Relaxed point defects in Zn3N2 (Ia-3)

Each is one defect in a periodic cell, named by the atoms that it adds and removes. Nearby atoms may have rearranged, and its site needn't be the most stable one. Unless it was free, the lattice is the bulk crystal's, which may come from another functional.

Li in place of one Zn atom (LiN32Zn47, charge -1), relaxed in r2SCAN:
80
Lattice="0 0 -9.7159 0 9.7159 0 9.7159 0 0" pbc="T T T"
N 7.278 2.218 -9.708
N 0.006 4.863 -9.705
N 7.276 7.082 -9.712
Zn 3.388 1.192 -8.757
Zn 6.303 3.658 -8.759
Zn 8.274 8.515 -8.754
Zn 1.434 6.068 -8.746
Zn 8.76 1.433 -8.509
Zn 0.969 3.415 -8.519
Zn 5.817 6.297 -8.516
Zn 3.867 8.281 -8.515
Zn 6.061 0.969 -8.291
Zn 3.651 3.886 -8.287
Zn 8.518 5.818 -8.279
Zn 1.179 8.776 -8.262
N 4.874 2.442 -7.508
N 0.004 7.272 -7.495
N 2.617 0.01 -7.281
N 2.231 4.856 -7.283
N 7.087 4.857 -7.288
N 7.482 9.715 -7.296
N 0.011 2.431 -7.079
N 4.855 7.291 -7.091
Zn 8.524 3.885 -6.303
Zn 3.66 5.831 -6.303
Zn 6.066 8.748 -6.299
Zn 1.226 0.983 -6.17
Zn 3.906 1.472 -6.08
Zn 5.844 3.422 -6.066
Zn 0.982 6.291 -6.059
Zn 8.766 8.255 -6.052
Zn 8.291 1.175 -5.813
Zn 1.444 3.636 -5.817
Zn 6.3 6.057 -5.823
Zn 3.423 8.54 -5.822
N 4.864 0.002 -4.867
N 2.461 2.208 -4.88
N 7.297 2.622 -4.858
N 0.009 4.856 -4.858
N 4.859 4.86 -4.859
N 2.424 7.112 -4.85
N 7.288 7.469 -4.855
N 9.69 9.664 -4.891
Zn 6.269 1.206 -3.89
Zn 3.397 3.666 -3.909
Zn 8.281 6.046 -3.873
Zn 1.437 8.596 -3.911
Zn 8.808 3.362 -3.684
Zn 3.896 6.313 -3.667
Zn 5.846 8.287 -3.66
Li 0.984 1.404 -3.612
Zn 3.575 1.019 -3.46
Zn 6.071 3.887 -3.42
Zn 1.207 5.871 -3.423
Zn 8.538 8.762 -3.422
N 4.858 2.427 -2.637
N 9.703 7.283 -2.611
N 2.631 4.871 -2.438
N 7.485 4.858 -2.422
N 2.23 9.71 -2.425
N 7.081 9.708 -2.432
N 9.695 2.449 -2.193
N 4.869 7.292 -2.232
Zn 8.523 0.962 -1.458
Zn 1.193 3.904 -1.463
Zn 3.664 8.764 -1.466
Zn 6.064 5.825 -1.44
Zn 5.822 1.438 -1.205
Zn 3.888 3.425 -1.214
Zn 8.743 6.281 -1.193
Zn 0.988 8.293 -1.209
Zn 1.418 1.253 -1.065
Zn 8.312 3.609 -1.006
Zn 3.424 6.07 -0.978
Zn 6.291 8.513 -0.967
N 9.714 -0.001 0
N 2.432 2.635 -0.007
N 4.855 4.862 -0.005
N 2.433 7.481 0
N 4.848 9.714 -0.002

Li in place of one Zn atom (LiN32Zn47, charge +1), loosely relaxed in r2SCAN:
80
Lattice="0 0 -9.7159 0 9.7159 0 9.7159 0 0" pbc="T T T"
N 4.886 4.851 -9.701
N 7.303 7.076 -9.713
N 2.409 7.49 -9.632
Zn 3.304 1.134 -8.862
Zn 6.293 3.602 -8.71
Zn 1.453 6.014 -8.704
Zn 8.311 8.491 -8.72
Zn 3.964 8.217 -8.595
Zn 1.01 3.362 -8.502
Zn 5.861 6.253 -8.491
Zn 8.784 1.439 -8.447
Zn 6.058 0.914 -8.341
Zn 3.646 3.841 -8.287
Zn 8.534 5.81 -8.281
Zn 1.268 8.752 -8.293
N 0.022 7.284 -7.555
N 4.924 2.444 -7.523
N 7.471 0.003 -7.31
N 7.103 4.847 -7.307
N 2.61 0.115 -7.215
N 2.218 4.757 -7.235
N 4.834 7.274 -7.098
N 0.023 2.445 -7.034
Zn 4.163 1.192 -6.28
Zn 8.503 3.878 -6.273
Zn 3.645 5.777 -6.286
Zn 6.105 8.651 -6.334
Zn 1.118 0.939 -6.217
Zn 0.96 6.281 -6.083
Zn 8.759 8.168 -6.069
Zn 5.836 3.374 -6.018
Zn 3.401 8.462 -5.881
Zn 8.232 1.124 -5.769
Zn 6.29 5.984 -5.811
Zn 1.363 3.635 -5.705
N 9.668 9.551 -4.953
N 4.845 4.798 -4.855
N 9.648 4.976 -4.901
N 2.454 7.044 -4.9
N 7.227 7.464 -4.883
N 4.766 0.044 -4.824
N 7.321 2.606 -4.82
N 1.846 2.523 -4.084
Zn 1.454 8.463 -3.951
Zn 6.211 1.23 -3.853
Zn 8.257 6.061 -3.867
Zn 3.391 3.763 -3.834
Zn 8.84 3.391 -3.656
Zn 5.814 8.298 -3.692
Li 0.743 0.983 -3.638
Zn 3.896 6.332 -3.626
Zn 3.417 1.111 -3.494
Zn 6.074 3.861 -3.402
Zn 1.198 5.85 -3.439
Zn 8.511 8.726 -3.437
N 0.822 2.685 -2.903
N 4.817 2.429 -2.645
N 9.703 7.295 -2.618
N 2.208 9.61 -2.462
N 7.072 9.706 -2.46
N 7.529 4.789 -2.426
N 2.719 5.052 -2.384
N 4.927 7.305 -2.219
Zn 3.708 8.793 -1.551
Zn 1.253 4.053 -1.482
Zn 6.088 5.792 -1.429
Zn 1.437 1.338 -1.253
Zn 8.375 0.699 -1.227
Zn 5.759 1.46 -1.215
Zn 3.887 3.482 -1.215
Zn 8.785 6.333 -1.181
Zn 1.048 8.301 -1.229
Zn 6.287 8.459 -1.005
Zn 8.214 3.727 -0.881
Zn 3.47 6.132 -0.895
N 7.333 2.197 -0.059
N 0.058 0.085 -0.017
N 2.429 2.632 -0.048
N 0.017 4.802 -0.045
N 4.831 9.713 -0.024

C in place of one N atom (CN31Zn48, charge +1), loosely relaxed in r2SCAN:
80
Lattice="0 0 -9.7159 0 9.7159 0 9.7159 0 0" pbc="T T T"
N 4.909 4.869 -9.698
N 2.477 7.347 -9.68
N 4.819 9.702 -9.707
N 7.357 7.171 -9.612
C 0.534 0.175 -9.2
Zn 3.301 1.159 -8.878
Zn 1.536 5.777 -8.881
Zn 6.282 3.643 -8.778
Zn 8.555 8.568 -8.666
Zn 8.742 1.432 -8.584
Zn 0.921 3.265 -8.569
Zn 3.967 8.197 -8.619
Zn 5.881 6.304 -8.461
Zn 3.632 3.806 -8.334
Zn 8.53 5.783 -8.252
Zn 6.025 0.896 -8.229
N 1.67 0.253 -8.141
Zn 1.452 8.097 -7.953
N 4.804 2.342 -7.521
N 7.489 0.005 -7.271
N 2.249 4.805 -7.286
N 7.011 4.857 -7.286
N 9.627 7.134 -7.306
N 9.602 2.539 -7.056
N 4.795 7.341 -7.065
Zn 1.095 0.944 -6.397
Zn 3.7 5.744 -6.362
Zn 8.478 3.975 -6.261
Zn 6.135 8.701 -6.299
Zn 5.826 3.388 -6.102
Zn 3.957 1.473 -6.004
Zn 1.007 6.174 -5.99
Zn 8.767 8.274 -5.965
Zn 8.246 1.244 -5.87
Zn 1.379 3.584 -5.904
Zn 6.318 6.012 -5.753
Zn 3.638 8.35 -5.573
N 2.416 2.164 -4.96
N 4.863 0.011 -4.884
N 4.845 4.83 -4.886
N 0.003 9.713 -4.863
N 7.257 2.639 -4.838
N 9.711 4.853 -4.776
N 2.412 7.069 -4.826
N 7.264 7.476 -4.826
Zn 3.376 3.64 -3.97
Zn 6.299 1.199 -3.876
Zn 8.285 6.079 -3.845
Zn 1.467 8.511 -3.825
Zn 0.988 1.406 -3.728
Zn 8.756 3.424 -3.674
Zn 3.891 6.241 -3.649
Zn 5.899 8.253 -3.581
Zn 3.677 0.998 -3.401
Zn 6.064 3.898 -3.426
Zn 1.175 5.869 -3.334
Zn 8.592 8.787 -3.341
N 4.875 2.434 -2.648
N 2.28 0.025 -2.463
N 2.645 4.839 -2.484
N 0.072 7.383 -2.508
N 7.475 4.892 -2.423
N 7.083 9.694 -2.414
N 0.04 2.411 -2.293
N 4.859 7.273 -2.218
Zn 8.317 1.274 -1.641
Zn 1.204 3.874 -1.472
Zn 3.66 8.729 -1.508
Zn 6.092 5.865 -1.404
Zn 3.904 3.469 -1.257
Zn 5.708 1.455 -1.143
Zn 8.771 6.408 -1.135
Zn 1.367 1.215 -1.05
Zn 3.484 6.022 -1.011
Zn 8.22 3.788 -0.928
Zn 0.965 8.379 -0.949
Zn 6.373 8.564 -0.866
N 7.283 2.234 -0.059
N 2.433 2.728 -0.096
N 9.69 4.843 -0.02

C in place of one N atom (CN31Zn48, atomic moments summing to 0.7 μB), relaxed in r2SCAN:
80
Lattice="0 0 -9.7159 0 9.7159 0 9.7159 0 0" pbc="T T T"
N 4.902 4.858 -9.693
N 2.483 7.36 -9.663
N 4.824 9.702 -9.695
N 7.365 7.156 -9.634
C 0.434 0.162 -9.296
Zn 3.268 1.136 -8.882
Zn 1.544 5.799 -8.864
Zn 6.27 3.636 -8.736
Zn 8.538 8.556 -8.665
Zn 8.695 1.435 -8.564
Zn 0.914 3.259 -8.571
Zn 3.971 8.212 -8.563
Zn 5.896 6.29 -8.475
N 1.553 0.281 -8.268
Zn 3.626 3.804 -8.313
Zn 5.996 0.89 -8.205
Zn 8.55 5.783 -8.238
Zn 1.518 8.137 -7.869
N 4.797 2.348 -7.492
N 2.254 4.817 -7.271
N 7.034 4.855 -7.285
N 9.642 7.164 -7.316
N 7.471 9.711 -7.257
N 9.615 2.515 -7.053
N 4.865 7.289 -7.062
Zn 1.13 0.884 -6.425
Zn 8.472 3.946 -6.264
Zn 3.694 5.781 -6.329
Zn 6.098 8.711 -6.249
Zn 3.862 1.344 -6.07
Zn 5.779 3.363 -6.061
Zn 1.005 6.178 -5.987
Zn 8.746 8.263 -5.958
Zn 8.263 1.227 -5.858
Zn 1.386 3.576 -5.903
Zn 6.322 6.018 -5.767
Zn 3.459 8.501 -5.835
N 2.434 2.192 -4.928
N 4.86 4.836 -4.865
N 0.007 9.71 -4.859
N 7.263 2.635 -4.844
N 9.712 4.85 -4.786
N 2.45 7.083 -4.849
N 7.274 7.465 -4.799
N 4.889 9.687 -4.828
Zn 3.392 3.657 -3.959
Zn 6.307 1.194 -3.871
Zn 0.983 1.425 -3.751
Zn 8.299 6.073 -3.839
Zn 1.503 8.519 -3.842
Zn 8.744 3.428 -3.676
Zn 3.907 6.292 -3.671
Zn 5.858 8.264 -3.599
Zn 3.694 0.996 -3.431
Zn 6.065 3.904 -3.411
Zn 1.199 5.872 -3.357
Zn 8.595 8.781 -3.334
N 4.883 2.437 -2.634
N 2.302 0.023 -2.465
N 2.655 4.857 -2.476
N 0.085 7.369 -2.521
N 7.485 4.89 -2.412
N 7.114 9.71 -2.385
N 0.042 2.433 -2.305
N 4.867 7.269 -2.202
Zn 8.38 1.244 -1.574
Zn 1.217 3.88 -1.481
Zn 3.675 8.736 -1.49
Zn 6.098 5.866 -1.394
Zn 3.911 3.471 -1.246
Zn 1.379 1.219 -1.093
Zn 5.733 1.458 -1.143
Zn 8.788 6.386 -1.141
Zn 3.486 6.036 -1.008
Zn 0.977 8.358 -0.961
Zn 8.227 3.778 -0.921
Zn 6.377 8.564 -0.872
N 2.426 2.723 -0.097
N 7.268 2.256 -0.049
N 9.706 4.838 -0.008

C in place of one N atom (CN31Zn48, charge +3), loosely relaxed in r2SCAN:
80
Lattice="0 0 -9.7159 0 9.7159 0 9.7159 0 0" pbc="T T T"
N 4.885 4.84 -9.675
N 2.454 7.525 -9.682
N 4.868 9.695 -9.683
Zn 3.563 1.278 -8.873
Zn 6.375 3.667 -8.777
Zn 8.566 1.154 -8.689
Zn 1.25 3.657 -8.695
Zn 1.447 6.138 -8.7
Zn 8.34 8.355 -8.711
Zn 3.959 8.253 -8.557
Zn 5.849 6.304 -8.462
Zn 8.539 5.725 -8.306
Zn 1.312 8.763 -8.288
Zn 6.048 0.925 -8.208
Zn 3.803 3.943 -8.186
N 4.81 2.336 -7.47
N 0.034 7.248 -7.509
N 2.276 4.844 -7.285
N 7.041 4.876 -7.288
N 7.519 9.664 -7.291
C 0.188 1.751 -7.201
N 0.031 2.946 -7.216
N 4.824 7.337 -7.062
Zn 3.674 5.836 -6.268
Zn 6.092 8.723 -6.263
Zn 1.47 0.43 -6.194
Zn 5.822 3.352 -6.059
Zn 8.389 4.151 -6.076
Zn 3.894 1.443 -5.992
Zn 0.985 6.313 -6.032
Zn 8.772 8.167 -6.044
Zn 6.279 6.034 -5.757
Zn 3.479 8.483 -5.777
Zn 8.218 1.016 -5.701
Zn 1.583 3.753 -5.708
N 2.41 2.179 -4.88
N 7.354 2.591 -4.93
N 4.871 4.806 -4.869
N 4.858 9.709 -4.86
N 0.053 4.845 -4.828
N 2.457 7.05 -4.85
N 7.292 7.466 -4.845
N 0.013 9.638 -4.843
Zn 6.279 1.243 -3.872
Zn 3.467 3.59 -3.85
Zn 8.282 6.056 -3.818
Zn 1.481 8.453 -3.827
Zn 0.976 1.409 -3.687
Zn 8.728 3.366 -3.627
Zn 3.908 6.245 -3.621
Zn 5.82 8.262 -3.635
Zn 3.674 0.934 -3.358
Zn 6.05 3.926 -3.386
Zn 1.222 5.81 -3.382
Zn 8.506 8.689 -3.405
N 4.887 2.412 -2.638
N 0.008 7.259 -2.633
N 2.672 4.845 -2.419
N 7.517 4.811 -2.417
N 2.24 9.679 -2.421
N 7.069 9.701 -2.442
N 0.016 2.38 -2.247
N 4.876 7.251 -2.202
Zn 8.559 0.92 -1.553
Zn 1.226 3.821 -1.558
Zn 3.681 8.712 -1.458
Zn 6.103 5.812 -1.402
Zn 5.866 1.431 -1.197
Zn 3.945 3.427 -1.178
Zn 8.779 6.275 -1.189
Zn 0.983 8.224 -1.204
Zn 1.45 1.144 -0.965
Zn 8.338 3.618 -0.954
Zn 6.337 8.488 -0.971
Zn 3.447 6.041 -0.926
N 2.461 2.576 -0.067
N 7.284 2.217 -0.008
N 0.034 4.867 -0.034
N 7.28 7.037 -0.005
N 0.036 9.642 -0.009

C in place of one N atom (CN31Zn48, charge +2, atomic moments summing to 0.7 μB), loosely relaxed in r2SCAN:
80
Lattice="0 0 -9.7159 0 9.7159 0 9.7159 0 0" pbc="T T T"
N 7.29 2.213 -9.696
N 2.435 2.629 -9.694
N 4.874 4.836 -9.694
N 0.028 4.854 -9.687
N 7.292 7.062 -9.688
N 2.454 7.503 -9.679
N 4.898 9.685 -9.693
Zn 3.653 1.319 -8.974
Zn 6.345 3.658 -8.743
Zn 1.485 6.009 -8.748
Zn 8.215 8.52 -8.736
Zn 8.792 1.447 -8.52
Zn 1.005 3.413 -8.478
Zn 5.886 6.235 -8.458
Zn 4.002 8.183 -8.522
Zn 1.028 8.591 -8.488
Zn 6.108 0.976 -8.213
Zn 3.7 3.936 -8.233
Zn 8.545 5.79 -8.239
N 4.846 2.395 -7.455
N 9.689 7.241 -7.449
N 7.08 4.833 -7.258
N 2.265 4.869 -7.251
N 7.503 9.705 -7.255
C 2.039 0.021 -7.249
N 9.647 2.506 -7.092
N 3.262 9.586 -7.116
N 4.908 7.246 -7.027
Zn 6.264 8.508 -6.371
Zn 8.554 3.946 -6.272
Zn 3.688 5.844 -6.254
Zn 0.953 1.164 -6.087
Zn 1.075 6.363 -6.053
Zn 3.89 1.55 -5.971
Zn 5.856 3.404 -6.048
Zn 8.868 8.26 -5.978
Zn 8.136 1.17 -5.785
Zn 1.472 3.733 -5.784
Zn 6.344 5.958 -5.731
Zn 3.908 8.528 -5.365
N 9.669 0.005 -4.754
N 2.41 2.221 -4.821
N 7.273 2.628 -4.813
N 4.858 4.828 -4.821
N 0.044 4.881 -4.837
N 2.531 7.144 -4.833
N 7.312 7.463 -4.847
Zn 1.496 8.565 -3.956
Zn 3.417 3.662 -3.865
Zn 8.333 6.067 -3.828
Zn 6.371 1.291 -3.702
Zn 8.772 3.436 -3.645
Zn 3.94 6.278 -3.604
Zn 5.905 8.298 -3.638
Zn 0.989 1.439 -3.531
Zn 3.691 0.94 -3.44
Zn 6.059 3.934 -3.383
Zn 1.256 5.849 -3.406
Zn 8.569 8.742 -3.331
N 4.867 2.386 -2.626
N 0.014 7.252 -2.619
N 2.248 0.012 -2.41
N 2.663 4.855 -2.392
N 7.507 4.855 -2.402
N 7.067 9.666 -2.429
N 9.703 2.451 -2.185
N 4.9 7.3 -2.202
Zn 8.492 0.982 -1.447
Zn 1.194 3.912 -1.431
Zn 6.093 5.828 -1.4
Zn 3.694 8.752 -1.442
Zn 1.042 8.278 -1.294
Zn 3.884 3.449 -1.207
Zn 5.829 1.448 -1.143
Zn 8.789 6.303 -1.149
Zn 6.312 8.486 -0.952
Zn 1.415 1.198 -0.9
Zn 8.288 3.663 -0.943
Zn 3.445 6.065 -0.932
N 9.641 9.705 -0.068

C in place of one N atom (CN63Zn96, charge -1), relaxed in r2SCAN:
160
Lattice="-9.7159 -9.7159 0 -9.7159 0 -9.7159 0 -9.7159 -9.7159" pbc="T T T"
Zn -11.175 -10.918 -18.464
Zn -13.612 -13.141 -18.228
Zn -15.777 -15.56 -17.986
N -12.347 -14.566 -16.998
N -11.958 -9.718 -17.003
N -14.586 -12.146 -16.802
N -9.74 -7.278 -16.798
Zn -8.555 -8.784 -16.05
Zn -15.778 -13.613 -16.012
Zn -13.384 -10.69 -16.012
Zn -15.632 -18.033 -15.854
Zn -10.688 -11.155 -15.769
Zn -13.621 -16.029 -15.746
Zn -17.996 -15.788 -15.542
Zn -13.134 -13.381 -15.541
Zn -11.173 -8.515 -15.539
N -12.145 -16.8 -14.563
N -14.573 -14.562 -14.565
N -9.721 -14.572 -14.574
N -17.011 -12.345 -14.575
N -12.152 -11.945 -14.575
N -9.75 -9.709 -14.551
N -4.84 -9.72 -14.548
N -7.281 -7.462 -14.545
Zn -13.142 -18.24 -13.609
Zn -16.017 -15.759 -13.598
Zn -11.161 -13.375 -13.606
Zn -8.288 -10.906 -13.606
Zn -13.139 -8.515 -13.597
Zn -10.685 -16.014 -13.373
Zn -15.549 -13.124 -13.375
Zn -13.606 -11.154 -13.372
Zn -8.749 -8.261 -13.392
Zn -10.693 -6.3 -13.377
Zn -6.065 -8.736 -13.171
Zn -13.379 -15.547 -13.125
Zn -18.242 -13.607 -13.129
Zn -8.517 -13.601 -13.132
Zn -10.921 -10.679 -13.123
N -14.574 -17.003 -12.342
N -9.721 -12.146 -12.341
N -16.81 -14.576 -12.146
N -11.945 -14.575 -12.145
N -12.35 -9.712 -12.147
N -7.49 -9.71 -12.148
N -2.635 -9.718 -12.14
N -11.95 -4.859 -12.146
N -9.722 -17.004 -11.943
N -14.575 -12.144 -11.949
N -4.865 -12.148 -11.939
N -9.723 -7.286 -11.945
Zn -10.922 -18.469 -11.164
Zn -8.517 -15.548 -11.154
Zn -13.38 -13.601 -11.165
Zn -6.06 -10.678 -11.169
Zn -10.925 -8.74 -11.156
Zn -8.526 -5.826 -11.159
Zn -15.781 -10.694 -11.119
Zn -10.685 -13.135 -10.913
Zn -18.466 -11.172 -10.895
Zn -8.754 -11.153 -10.914
Zn -13.616 -8.271 -10.912
Zn -3.89 -8.278 -10.919
Zn -5.834 -6.307 -10.916
Zn -10.693 -3.416 -10.912
Zn -11.16 -15.775 -10.685
Zn -16.019 -13.391 -10.691
Zn -6.307 -13.376 -10.682
Zn -13.142 -10.906 -10.675
Zn -3.424 -10.916 -10.688
Zn -8.285 -8.514 -10.697
Zn -11.164 -6.052 -10.685
N -7.299 -16.788 -9.741
N -9.721 -14.577 -9.714
N -4.865 -14.572 -9.716
N -12.143 -12.348 -9.723
N -16.999 -11.972 -9.744
N -7.299 -11.944 -9.714
N -14.557 -9.709 -9.74
N -9.724 -9.714 -9.715
N -4.867 -9.716 -9.714
N -0.035 -9.724 -9.738
N -12.143 -7.481 -9.722
N -2.434 -7.487 -9.715
N -7.299 -7.087 -9.715
N -9.722 -4.857 -9.718
N -4.857 -4.869 -9.723
N -12.157 -2.634 -9.716
Zn -16.071 -8.535 -8.764
Zn -8.281 -13.381 -8.745
Zn -11.174 -10.912 -8.745
Zn -6.31 -8.517 -8.747
Zn -13.142 -6.069 -8.725
Zn -3.417 -6.05 -8.749
Zn -8.283 -3.641 -8.744
Zn -8.752 -16.026 -8.515
Zn -13.621 -13.118 -8.538
Zn -5.837 -11.158 -8.52
Zn -10.707 -8.272 -8.516
Zn -0.972 -8.277 -8.522
Zn -8.757 -6.293 -8.519
Zn -15.641 -11.119 -8.433
Zn -10.925 -13.605 -8.278
Zn -8.532 -10.686 -8.275
Zn -13.417 -8.758 -8.273
Zn -3.668 -8.742 -8.274
Zn -6.062 -5.818 -8.274
Zn -10.922 -3.896 -8.274
Zn -8.56 -0.929 -8.236
N -9.724 -12.146 -7.486
N -14.546 -7.255 -7.483
N -4.869 -7.286 -7.483
N -9.741 -2.44 -7.494
N -7.494 -14.577 -7.286
C -16.795 -9.717 -7.288
N -11.962 -9.717 -7.287
N -7.098 -9.717 -7.287
N -7.495 -4.851 -7.286
N -2.632 -4.861 -7.289
N -9.725 -7.285 -7.09
N -4.836 -2.458 -7.087
Zn -13.416 -10.675 -6.298
Zn -8.533 -8.747 -6.299
Zn -10.924 -5.827 -6.296
Zn -1.205 -5.82 -6.303
Zn -6.063 -3.872 -6.3
Zn -8.756 -13.137 -6.055
Zn -10.708 -11.159 -6.061
Zn -3.896 -6.291 -6.058
Zn -8.752 -3.406 -6.06
Zn -5.836 -8.274 -6.049
Zn -6.309 -10.915 -5.828
Zn -11.176 -8.52 -5.827
Zn -8.279 -6.049 -5.825
Zn -3.429 -3.646 -5.849
Zn -6.356 -1.183 -5.809
N -12.148 -11.951 -4.854
N -9.724 -9.718 -4.858
N -4.867 -9.716 -4.858
N -7.296 -7.487 -4.856
N -2.444 -7.082 -4.855
N -4.866 -4.86 -4.857
N -0.005 -4.859 -4.857
N -7.298 -2.646 -4.833
Zn -8.283 -10.917 -3.876
Zn -6.305 -6.056 -3.889
Zn -1.449 -3.665 -3.893
Zn -8.753 -8.28 -3.656
Zn -5.825 -3.421 -3.657
Zn -3.901 -1.444 -3.663
Zn -10.925 -10.691 -3.416
Zn -6.06 -8.753 -3.404
Zn -3.665 -5.823 -3.422
N -9.722 -12.146 -2.626
N -4.863 -7.283 -2.637
N -7.49 -9.717 -2.423
N -7.09 -4.859 -2.428
Zn -3.667 -3.894 -1.438
Zn -5.826 -6.295 -1.202
Zn -8.29 -8.528 -0.967

In in place of one Zn atom (InN32Zn47, charge +1), relaxed in r2SCAN:
80
Lattice="0 0 -9.7159 0 9.7159 0 9.7159 0 0" pbc="T T T"
N 7.278 2.229 -9.71
N 2.436 2.634 -9.709
Zn 1.446 6.062 -8.771
Zn 8.269 8.505 -8.757
Zn 3.461 1.218 -8.73
Zn 6.292 3.662 -8.733
Zn 8.73 1.448 -8.516
Zn 0.97 3.433 -8.521
Zn 5.834 6.298 -8.521
Zn 3.906 8.275 -8.52
Zn 6.062 0.966 -8.276
Zn 3.665 3.9 -8.278
Zn 8.521 5.817 -8.274
Zn 1.22 8.71 -8.272
N 4.859 2.428 -7.496
N 0.001 7.281 -7.5
N 2.232 4.881 -7.319
N 7.089 4.86 -7.288
N 2.654 9.707 -7.297
N 7.489 9.705 -7.3
N 0.002 2.432 -7.101
N 4.865 7.29 -7.093
Zn 1.181 0.954 -6.437
Zn 8.509 3.884 -6.293
Zn 3.662 5.835 -6.31
Zn 6.053 8.743 -6.308
Zn 3.912 1.425 -6.056
Zn 5.815 3.417 -6.052
Zn 0.97 6.307 -6.065
Zn 8.724 8.249 -6.087
Zn 8.251 1.191 -5.858
Zn 1.442 3.696 -5.882
Zn 6.303 6.061 -5.835
Zn 3.416 8.517 -5.819
N 4.872 0.004 -4.859
N 2.478 2.305 -4.931
N 7.297 2.63 -4.88
N 4.868 4.868 -4.863
N 9.714 4.857 -4.863
N 2.443 7.066 -4.875
N 7.287 7.501 -4.862
N 0.008 9.684 -4.91
Zn 6.352 1.21 -3.882
Zn 3.44 3.678 -3.887
Zn 8.275 6.074 -3.907
Zn 1.445 8.424 -3.859
In 0.98 1.465 -3.66
Zn 3.898 6.306 -3.664
Zn 5.827 8.278 -3.661
Zn 8.655 3.489 -3.63
Zn 3.78 0.915 -3.375
Zn 6.029 3.923 -3.405
Zn 1.196 5.767 -3.425
Zn 8.498 8.724 -3.43
N 0.012 7.278 -2.654
N 4.875 2.435 -2.627
N 2.235 0.034 -2.447
N 7.1 0 -2.437
N 2.631 4.843 -2.419
N 7.481 4.88 -2.431
N 9.638 2.501 -2.171
N 4.849 7.302 -2.233
Zn 8.493 0.97 -1.403
Zn 1.205 3.897 -1.401
Zn 6.049 5.847 -1.435
Zn 3.641 8.734 -1.417
Zn 5.82 1.451 -1.185
Zn 3.893 3.42 -1.199
Zn 8.735 6.298 -1.215
Zn 0.923 8.24 -1.182
Zn 3.418 6.052 -0.973
Zn 6.293 8.521 -0.981
Zn 8.241 3.694 -0.926
Zn 1.474 1.141 -0.835
N 4.859 0.003 -0.012
N 4.859 4.861 -0.006
N 9.711 4.871 -0.001
N 7.284 7.086 -0.02
N 2.431 7.506 -0.021
N 0.005 9.707 -0.001

In in place of one Zn atom (InN32Zn47, charge +1), relaxed in HSE06:
80
Lattice="0 0 -9.7159 0 9.7159 0 9.7159 0 0" pbc="T T T"
N 7.282 2.219 -9.713
N 2.433 2.646 -9.709
Zn 1.429 6.073 -8.766
Zn 8.285 8.494 -8.756
Zn 3.469 1.233 -8.731
Zn 6.278 3.647 -8.735
Zn 8.735 1.432 -8.507
Zn 0.964 3.448 -8.507
Zn 5.832 6.287 -8.506
Zn 3.906 8.293 -8.505
Zn 6.074 0.966 -8.292
Zn 3.65 3.904 -8.291
Zn 8.505 5.821 -8.29
Zn 1.232 8.712 -8.287
N 4.857 2.429 -7.503
N 0 7.284 -7.505
N 2.218 4.876 -7.312
N 7.079 4.862 -7.29
N 2.661 9.708 -7.298
N 7.497 9.708 -7.299
N 0 2.432 -7.09
N 4.862 7.292 -7.081
Zn 1.199 0.958 -6.42
Zn 8.496 3.89 -6.28
Zn 3.647 5.832 -6.295
Zn 6.066 8.747 -6.292
Zn 3.912 1.411 -6.07
Zn 5.817 3.433 -6.068
Zn 0.967 6.294 -6.076
Zn 8.722 8.269 -6.098
Zn 8.264 1.211 -5.86
Zn 1.426 3.676 -5.876
Zn 6.287 6.074 -5.832
Zn 3.43 8.502 -5.82
N 4.869 0.004 -4.858
N 2.465 2.278 -4.923
N 7.298 2.642 -4.875
N 0.001 4.855 -4.861
N 4.866 4.865 -4.862
N 2.44 7.059 -4.871
N 7.286 7.51 -4.861
N 0.009 9.694 -4.903
Zn 6.337 1.222 -3.886
Zn 3.454 3.655 -3.894
Zn 8.294 6.086 -3.911
Zn 1.429 8.416 -3.863
In 0.976 1.451 -3.649
Zn 8.669 3.501 -3.619
Zn 3.898 6.29 -3.649
Zn 5.823 8.289 -3.646
Zn 3.761 0.92 -3.389
Zn 6.049 3.922 -3.421
Zn 1.212 5.77 -3.438
Zn 8.486 8.724 -3.445
N 0.012 7.28 -2.661
N 4.875 2.435 -2.639
N 2.226 0.031 -2.444
N 2.642 4.84 -2.425
N 7.493 4.882 -2.432
N 7.089 9.714 -2.438
N 9.653 2.488 -2.171
N 4.849 7.299 -2.222
Zn 8.483 0.964 -1.397
Zn 1.218 3.899 -1.393
Zn 6.064 5.845 -1.42
Zn 3.63 8.732 -1.404
Zn 5.824 1.436 -1.205
Zn 3.897 3.432 -1.213
Zn 8.738 6.285 -1.227
Zn 0.929 8.255 -1.196
Zn 3.432 6.063 -0.972
Zn 6.28 8.509 -0.976
Zn 8.256 3.678 -0.933
Zn 1.46 1.159 -0.834
N 4.857 0.007 -0.012
N 4.859 4.86 -0.004
N 9.71 4.869 -0.004
N 7.286 7.079 -0.018
N 2.432 7.509 -0.018
N 0.006 9.707 -0.003
